Relaxed structures: amorphous Si67B19Al14 oxynitride with 60% N

A learned potential made each cell by melting and quenching, and DFT then relaxed it at 0 K.

A cell of the glass, with its volume free (Al6B8N36O23Si28), relaxed in r2SCAN+rVV10:
101
Lattice="10.6735 0 0 0 10.6735 0 0 0 10.6735" pbc="T T T"
Si 0.533 2.431 0.025
N 3.492 6.155 0.109
B 6.947 0.188 0.267
O 6.527 3.146 0.919
Si 2.41 4.86 0.856
N 0.965 5.826 0.994
O 3.935 0.022 1.08
Si 3.821 1.581 1.366
N 4.888 8.642 1.437
Si 3.975 7.176 1.489
Si 6.542 9.126 1.571
N 6.798 0.24 1.704
N 10.547 2.311 1.657
O 2.316 1.763 1.846
B 4.161 9.765 2.055
B 9.406 2.69 2.248
Al 6.673 2.076 2.286
N 2.973 4.271 2.387
N 5.124 6.308 2.391
Si 0.983 6.754 2.415
N 2.533 7.546 2.394
N 7.341 7.905 2.524
N 10.451 7.995 2.577
Si 1.029 1.649 2.75
N 4.739 2.157 2.736
O 0.714 0.094 2.888
B 6.407 6.79 2.897
N 8.343 2.901 3.021
B 4.082 3.549 3.023
Si 8.86 8.054 3.384
Si 0.134 9.414 3.451
N 3.92 9.911 3.471
N 0.631 5.627 3.679
O 9.232 9.611 3.878
O 1.048 2.567 4.029
Al 1.783 4.19 3.987
Si 4.795 5.819 4.028
Al 3.103 8.312 3.979
N 4.519 4.142 4.249
N 6.507 6.089 4.154
Al 4.606 0.728 4.287
O 1.366 9.075 4.636
Si 8.343 3.26 4.755
N 8.939 7.027 4.752
N 3.697 6.793 4.901
Si 10.316 5.979 5.008
N 6.617 3.018 5.076
B 5.182 3.175 5.095
N 6.154 0.133 5.26
Si 7.304 6.8 5.411
N 9.21 4.585 5.528
N 8.65 1.745 5.574
N 4.377 2.082 5.629
O 6.863 8.31 5.664
Si 6.948 1.512 5.825
N 2.098 4.251 5.813
O 2.373 0.589 5.881
Si 1.365 10.009 6.031
Al 2.613 5.976 6.104
N 0.814 6.593 6.249
O 10.527 10.453 6.219
Si 6.053 9.499 6.319
Si 9.767 1.153 6.691
O 4.545 8.931 6.673
N 6.887 5.824 6.795
Si 3.406 1.495 6.851
O 0.258 2.239 6.893
Si 1.385 3.399 7.026
Si 8.436 5.188 6.974
O 1.988 9.114 7.219
O 6.624 1.701 7.414
O 9.345 6.384 7.662
Si 0.299 6.249 7.779
Si 3.48 9.39 7.823
N 2.689 2.647 7.917
O 3.697 6.081 7.942
N 6.722 9.744 7.947
O 3.814 0.308 7.99
O 8.925 0.645 8.005
O 0.381 4.464 7.979
N 8.417 3.982 8.173
Al 5.554 5.8 8.152
Si 7.349 0.653 8.403
B 7.168 3.858 8.602
N 5.921 3.998 9.023
O 6.111 7.184 9.118
O 3.493 8.414 9.128
Si 9.831 4.009 9.17
N 1.206 6.648 9.2
Si 6.62 8.664 9.211
Si 2.956 6.841 9.303
Si 2.696 2.434 9.612
N 9.828 2.567 9.846
N 6.781 1.188 9.907
O 9.931 5.422 10.001
O 1.573 1.282 10.068
Si 5.818 2.684 10.235
B 0.474 6.009 10.343
N 1.809 3.677 10.429
N 4.168 2.314 10.506
N 7.129 9.388 10.605

A cell of the glass, with its volume free (Al6B8N36O25Si29), relaxed in r2SCAN+rVV10:
104
Lattice="10.9681 0 0 0 10.9681 0 0 0 10.9681" pbc="T T T"
Si 2.589 1.611 0.268
N 9.866 1.687 0.401
Al 10.966 3.32 0.632
N 7.806 3.972 0.635
O 1.348 0.709 0.729
Si 5.595 0.35 0.752
B 8.823 4.953 0.775
N 4.031 1.097 1.049
N 2.085 3.144 0.995
O 10.313 10.115 0.953
O 6.847 1.224 1.067
Al 8.134 2.272 1.195
N 3.472 7.958 1.27
N 1.305 6.364 1.368
Si 10.91 0.68 1.632
N 9.967 4.675 1.695
N 5.569 10.065 1.956
Si 4.141 9.155 2.231
Si 2.218 7.427 2.301
N 0.075 2.504 2.533
Si 0.262 5.626 2.466
O 0.947 8.645 2.61
N 2.866 10.238 2.679
Si 3.6 0.849 2.763
Si 1.68 3.094 2.754
O 8.464 2.468 2.896
B 1.472 10.034 2.856
Si 9.666 3.487 3.101
N 0.53 0.072 3.156
O 1.276 4.602 3.292
B 10.678 8.195 3.326
N 10.477 6.793 3.427
N 2.848 2.162 3.601
O 4.79 8.771 3.732
Si 5.746 10.285 3.685
N 2.748 7.275 3.894
N 9.801 9.166 3.93
N 4.88 0.765 3.976
N 8.029 7.006 4.217
Si 8.289 8.654 4.244
N 9.342 4.628 4.357
B 9.434 6.232 4.414
N 7.073 9.779 4.647
Al 0 10.405 4.797
B 1.983 7.866 4.929
Si 4.077 2.042 4.958
O 4.697 3.494 5.112
N 1.292 9.102 5.135
Si 4.13 7.856 5.163
N 5.243 6.621 5.266
Si 6.913 6.638 5.506
Si 8.457 4.113 5.739
O 9.842 6.653 5.799
Al 5.205 4.89 5.989
N 7.101 5.045 6.043
N 4.684 9.367 6.076
O 8.425 2.575 6.206
N 2.685 7.636 6.277
Si 6.4 9.418 6.271
O 10.889 0.106 6.428
N 3.801 1.348 6.547
B 1.761 8.851 6.464
N 7.207 7.963 6.683
Si 4.532 10.794 7.042
O 9.615 4.481 7.089
Si 10.178 5.996 7.199
O 9.54 9.159 7.22
N 6.319 10.663 7.44
O 4.387 5.068 7.524
O 0.67 6.093 7.739
N 1.272 9.035 7.747
Si 10.867 10.045 7.698
Al 9.067 2.879 7.824
Si 8.372 8.282 7.856
Al 1.919 7.272 8.003
Si 3.665 1.747 8.358
O 9.145 6.862 8.387
N 3.81 0.039 8.592
O 10.265 2.017 8.677
O 4.899 2.794 8.665
O 7.94 3.537 8.921
Si 4.765 4.424 8.931
Si 7.012 10.577 9.033
O 7.72 9.057 9.121
O 8.155 0.685 9.4
N 10.575 10.439 9.363
N 2.518 2.239 9.615
O 6.052 5.116 9.635
B 4.495 10.222 9.561
Si 9.751 0.936 9.754
N 2.296 6.95 9.768
O 4.099 8.954 9.837
B 9.466 6.799 9.923
O 3.593 4.647 10.038
Si 7.517 4.572 10.033
N 5.726 10.709 10.143
Si 2.24 3.851 10.338
N 0.709 4.626 10.308
N 10.583 7.56 10.387
N 8.7 5.823 10.539
Si 0.953 6.321 10.616
Si 2.882 8.261 10.616
Si 0 9.327 10.637
O 1.617 9.251 10.861

A cell of the glass, with its volume free (Al6B8N36O23Si28), relaxed in r2SCAN+rVV10:
101
Lattice="10.584 0 0 0 10.584 0 0 0 10.584" pbc="T T T"
Si 8.726 10.535 0.056
Si 6.284 1.557 0.243
O 3.323 9.138 0.171
O 7.831 1.242 0.495
N 8.944 5.036 0.541
N 7.918 9.088 0.52
O 3.19 2.969 0.715
O 10.052 0.177 0.982
Si 0.187 1.648 1.037
Si 4.414 10.023 0.964
O 1.321 5.236 1.292
B 9.03 3.965 1.51
O 7.354 6.754 1.508
O 3.532 0.725 1.55
B 3.982 2.197 1.64
N 5.543 2.219 1.615
B 7.992 5.572 1.552
Al 5.66 7.224 1.585
N 9.937 2.932 1.698
B 8.071 8.99 1.92
N 5.155 8.973 2.071
O 1.153 1.62 2.35
N 8.028 4.453 2.486
B 1.951 5.226 2.511
O 3.102 5.937 2.599
O 5.307 6.31 3.076
Al 2.479 0.925 3.179
N 3.767 2.386 3.216
N 8.332 9.25 3.154
Si 5.497 1.964 3.321
Al 0.13 2.944 3.443
N 2.793 9.769 3.376
B 4.123 5.989 3.586
Si 4.541 9.509 3.559
N 1.435 4.541 3.752
N 5.495 0.313 4.093
Si 7.893 3.999 4.122
N 6.384 2.99 4.386
O 9.267 3.157 4.463
Al 2.822 3.257 4.516
O 1.488 7.315 4.458
Si 2.459 8.65 4.558
O 4.133 8.32 4.727
N 1.487 1.915 4.764
Si 8.694 9.307 4.781
N 3.622 5.742 4.94
O 7.946 5.42 4.964
Si 1.878 5.807 4.962
O 10.335 9.469 5.034
N 8.155 7.938 5.65
Si 6.271 0.105 5.66
B 7.699 6.538 5.698
N 8.001 0.03 5.8
Si 5.513 2.923 5.913
N 3.875 3.41 6.047
N 2.269 9.373 6.078
Si 0.831 1.8 6.249
N 5.711 9.283 6.417
Si 0.628 9.432 6.387
O 5.628 1.37 6.543
Si 3.646 5.045 6.567
N 1.879 5.405 6.685
Al 3.95 8.991 6.737
N 6.781 6.584 6.844
N 6.403 3.832 6.944
Si 6.987 8.286 6.92
N 0.267 0.442 7.127
N 0.433 3.073 7.198
O 0.288 8.066 7.282
Al 8.807 0.67 7.381
Si 6.24 5.3 7.742
N 8.613 2.455 7.847
B 9.68 3.369 7.788
Si 0.944 4.552 7.89
N 4.542 5.6 7.966
O 3.999 10.31 8.206
Si 7.141 3.156 8.322
N 9.849 4.737 8.327
N 3.193 7.908 8.346
O 7.241 8.848 8.444
Si 1.316 7.903 8.528
Si 4.78 1.078 8.924
O 3.404 1.972 8.861
Si 0.374 0.335 9.013
N 7.205 4.718 9.055
N 1.381 9.541 9.1
N 9.3 10.582 9.061
N 6.1 2.141 9.188
Si 4.317 6.759 9.249
Si 3.047 9.406 9.224
N 1.874 4.243 9.325
O 8.531 6.989 9.448
Si 8.717 5.381 9.498
O 0.992 6.705 9.561
Si 2.383 2.695 9.904
Si 7.297 7.979 9.852
N 1.001 1.625 10.044
N 5.678 7.349 10.13
N 5.306 0.218 10.346
Si 1.896 5.574 10.394
O 3.392 6.179 10.463

A cell of the glass, with its volume free (Al6B8N36O25Si29), relaxed in r2SCAN+rVV10:
104
Lattice="10.5575 0 0 0 10.5575 0 0 0 10.5575" pbc="T T T"
Al 6.573 6.66 0.107
O 9.611 8.822 0.109
Si 1.07 0.802 0.221
N 10.279 4.646 0.633
O 6.706 8.27 0.699
O 0.804 2.302 0.753
Si 3.537 6.907 0.909
O 3.201 8.503 0.936
Si 9.901 3.016 0.96
Al 3.644 10.211 1.02
N 6.231 2.847 1.098
N 5.476 0.246 1.197
N 7.171 5.244 1.223
N 2.305 5.664 1.298
O 0.716 10.294 1.352
B 6.185 4.235 1.487
Si 10.083 9.207 1.603
Al 6.918 9.532 1.777
Si 5.788 1.653 2.205
O 8.715 10.211 2.173
O 9.332 2.315 2.332
N 5.106 4.632 2.359
N 10.401 7.876 2.418
O 3.163 0.521 2.468
B 7.553 5.523 2.607
O 4.239 6.932 2.593
B 5.312 5.992 2.82
Si 1.992 5.357 3.044
O 7.042 1.265 3.141
O 8.551 4.771 3.15
Si 8.656 1.091 3.153
B 4.303 3.792 3.174
O 6.306 9.139 3.29
O 4.84 2.446 3.389
N 6.566 6.376 3.367
O 0.842 0.234 3.796
N 3.162 4.28 3.816
Si 2.447 0.35 3.866
N 0.762 4.384 3.896
N 1.96 6.912 3.894
Si 0.303 7.595 3.949
Si 3.382 7.804 4.018
Si 6.368 7.859 4.228
Si 9.685 4.848 4.327
N 2.98 9.41 4.545
N 9.789 6.464 4.691
N 9.169 0.989 4.758
N 2.77 1.754 4.976
N 4.824 7.831 4.982
Si 1.983 3.693 5.052
N 10.215 8.755 5.116
Si 10.421 10.405 5.058
O 5.152 0.263 5.235
Al 4.659 1.908 5.251
O 7.522 8.198 5.289
Si 4.39 9.442 5.534
Si 9.004 7.656 5.601
N 9.201 4.169 5.832
Al 9.481 2.322 6.028
O 0.777 2.783 6.059
Si 1.817 1.529 6.404
N 0.711 0.243 6.456
N 5.089 3.195 6.469
N 2.735 4.311 6.583
B 4.166 4.299 6.814
Si 9.651 5.401 6.959
O 0.622 6.005 7.115
N 8.74 6.859 7.087
O 4.208 9.264 7.156
O 6.506 10.513 7.466
N 8.773 1.722 7.635
N 2.516 1.118 7.87
B 2.38 4.781 8.017
N 4.757 4.964 8.026
Si 1.329 10.397 7.999
Si 5.506 9.391 8.096
Si 5.511 3.423 8.169
O 6.348 8.001 8.221
Si 7.882 0.34 8.265
Si 1.276 6.992 8.324
Si 7.967 7.7 8.347
N 8.692 9.341 8.324
O 9.469 4.526 8.437
N 2.782 6.226 8.398
N 0.996 8.695 8.361
Si 8.659 3.081 8.659
N 7.007 3.386 8.906
B 4.124 5.942 8.934
Al 2.952 2.264 9.237
O 4.658 2.477 9.19
N 2.027 3.975 9.223
Si 10.136 9.33 9.249
N 0.317 0.32 9.339
N 8.138 6.603 9.648
O 5.013 9.914 9.579
N 0.487 6.392 9.713
N 7.095 0.718 9.865
Si 9.519 5.729 10.037
N 4.657 6.396 10.241
B 5.883 0.132 10.324
Si 7.158 2.389 10.313
N 8.851 2.612 10.294
O 2.711 0.859 10.509
Si 1.324 5.059 10.501

A cell of the glass, with its volume free (Al5B8N35O23Si28), relaxed in r2SCAN+rVV10:
99
Lattice="10.2961 0 0 0 10.2961 0 0 0 10.2961" pbc="T T T"
O 4.263 4.652 0.047
N 10.139 1.811 0.178
O 7.908 6.311 0.198
Si 1.897 7.054 0.163
B 5.893 9.466 0.304
Si 3.386 9.866 0.304
O 6.479 0.554 0.468
Si 6.356 6.69 0.532
Si 9.999 3.492 0.57
N 2.788 8.377 0.723
N 6.408 8.357 0.976
Si 1.352 1.675 1.082
O 3.922 2.712 1.216
O 8.555 3.682 1.282
N 1.23 3.414 1.37
Si 4.692 4.212 1.612
O 4.015 0.099 1.789
N 5.625 5.772 1.833
N 1.773 6.24 1.766
O 6.065 3.143 2.026
O 8.723 9.155 2.102
Al 6.255 1.225 2.175
Si 1.86 4.598 2.424
B 0.587 7.016 2.403
O 9.704 6.391 2.497
Al 2.771 7.928 2.499
Si 7.196 8.766 2.465
N 1.85 1.033 2.618
Si 7.621 3.562 2.562
B 3.226 0.645 2.801
N 3.525 4.485 2.913
N 1.002 8.316 2.857
O 7.759 1.951 3.096
N 6.311 9.986 3.183
Si 9.914 9.221 3.255
Si 5.447 6.573 3.387
O 6.996 7.341 3.409
N 4.347 7.927 3.464
N 10.04 0.619 3.737
N 7.838 4.692 3.723
B 1.043 1.265 3.826
O 0.946 4.472 3.791
Al 8.645 6.468 3.89
N 3.854 0.537 4.074
Si 4.974 9.469 4.124
B 3.848 4.804 4.289
Si 8.638 1.331 4.458
N 9.151 8.251 4.476
N 5.119 5.396 4.671
N 1.651 2.037 4.987
Si 1.541 3.818 5.184
Si 8.19 4.157 5.291
O 2.933 4.664 5.292
N 9.109 2.709 5.353
Si 3.261 1.314 5.515
B 9.904 8.724 5.495
N 7.678 0.563 5.557
N 8.894 5.814 5.69
N 5.311 9.251 5.805
N 0.493 9.418 6.083
N 4.168 2.513 6.204
N 6.886 3.705 6.337
Si 5.715 4.942 6.263
B 4.005 9.12 6.504
Si 6.835 9.726 6.49
N 0.669 4.128 6.623
N 3.083 10.229 6.579
O 1.203 6.68 6.749
Al 0.004 2.43 6.787
Si 10.255 5.64 6.849
O 6.427 6.294 6.804
Al 7.477 1.943 6.867
Si 7.949 6.793 6.92
O 7.761 8.403 6.923
O 3.608 7.867 6.965
Si 1.488 10.066 7.222
Si 4.042 3.038 7.724
O 4.614 4.733 7.661
Si 2.247 7.424 7.745
N 6.658 0.514 7.81
N 0.86 1.202 7.811
N 9.094 6.223 8.045
O 8.878 2.077 8.071
N 1.525 8.828 8.441
O 2.753 3.274 8.75
Si 9.918 1.052 8.955
N 4.894 2.227 9.016
Si 5.691 0.771 9.087
Si 4.25 5.672 9.104
N 2.715 6.387 9.052
B 0.322 8.708 9.24
O 9.685 9.734 9.305
O 5.537 6.604 9.41
N 4.815 9.687 9.647
Si 9.34 6.243 9.726
O 10.067 4.79 9.913
Si 3.475 2.403 9.979
N 0.244 7.453 10.026
N 2.487 1.003 10.241

A cell of the glass, with its volume free (Al6B8N34O24Si27), relaxed in r2SCAN+rVV10:
99
Lattice="10.5533 0 0 0 10.5533 0 0 0 10.5533" pbc="T T T"
Si 6.466 3.798 0.176
O 4.711 4.095 0.178
Si 7.143 0.806 0.485
N 6.062 9.99 0.653
N 3.914 8.443 0.881
O 3.496 0.693 0.998
Si 7.07 8.645 1.067
Si 1.863 0.754 1.214
N 6.95 5.092 1.151
Si 4.506 10.001 1.414
O 2.471 3.935 1.679
Si 4.012 4.327 1.72
O 1.874 6.835 1.667
O 8.242 9.34 1.914
O 7.385 1.345 1.977
Si 3.389 7.335 2.058
O 6.44 7.534 2.083
N 4.394 5.913 2.17
O 10.314 7.741 2.177
O 1.496 10.072 2.274
N 1.082 1.871 2.379
Si 6.154 5.958 2.407
B 0.863 7.04 2.567
O 4.952 3.328 2.658
Si 1.278 3.555 2.791
O 0.023 4.641 2.848
Si 9.304 8.73 2.941
N 4.891 10.312 3.106
Al 6.509 0.718 3.333
Si 0.733 0.463 3.432
N 3.233 8.109 3.631
N 9.828 10.143 3.719
N 6.552 5.257 3.916
Si 5.875 3.627 3.985
N 1.027 6.635 3.981
O 8.393 7.876 4.011
B 0.46 5.191 4.191
O 6.76 2.267 4.301
Si 4.304 9.288 4.335
N 1.67 4.161 4.369
N 7.423 10.299 4.63
B 8.88 0.054 4.713
Si 7.152 8.639 4.732
Si 2.298 7.312 4.763
N 5.537 8.298 4.941
N 1.157 0.728 5.022
O 10.038 5.32 5.278
N 5.193 3.984 5.491
Si 6.22 5.328 5.655
N 3.524 9.847 5.782
N 9.084 0.843 5.86
Si 1.842 3.516 5.894
Al 7.36 1.54 6.023
Al 2.57 0.748 6.101
N 3.11 2.43 6.163
O 7.279 7.804 6.22
Si 0.107 1.198 6.284
N 2.687 7.333 6.41
B 5.714 7.76 6.379
O 5.607 1.509 6.547
N 0.364 2.831 6.486
O 5.341 6.401 6.497
Si 4.642 2.856 6.608
N 7.63 5.09 6.581
Si 9.245 5.693 6.604
Si 3.525 8.817 7.118
N 1.779 4.678 7.221
B 8.143 8.166 7.242
N 9.308 7.34 7.315
N 5.228 8.619 7.56
N 1.071 0.609 7.748
N 7.61 2.429 7.693
Si 2.13 6.244 7.652
Si 0.426 3.774 7.876
Si 7.975 4.032 7.905
N 9.572 4.681 8.031
N 7.67 9.248 8.024
B 6.216 9.632 8.054
N 4.945 3.325 8.221
B 10.351 7.689 8.254
O 0.859 6.869 8.404
Si 6.133 1.965 8.489
O 5.882 0.29 8.608
N 2.772 9.002 8.643
O 3.26 6.183 8.864
Si 1.269 9.821 8.946
B 1.047 1.462 9.037
N 10.307 8.922 9.024
Al 4.579 4.958 9.075
O 0.792 2.798 9.152
O 7.176 4.62 9.327
Si 8.646 9.257 9.468
Al 4.038 7.796 9.637
O 5.431 6.518 9.65
N 1.272 0.556 10.141
O 8.423 0.139 10.215
N 6.551 2.193 10.228
Al 7.103 6.277 10.21
N 7.895 7.911 10.322
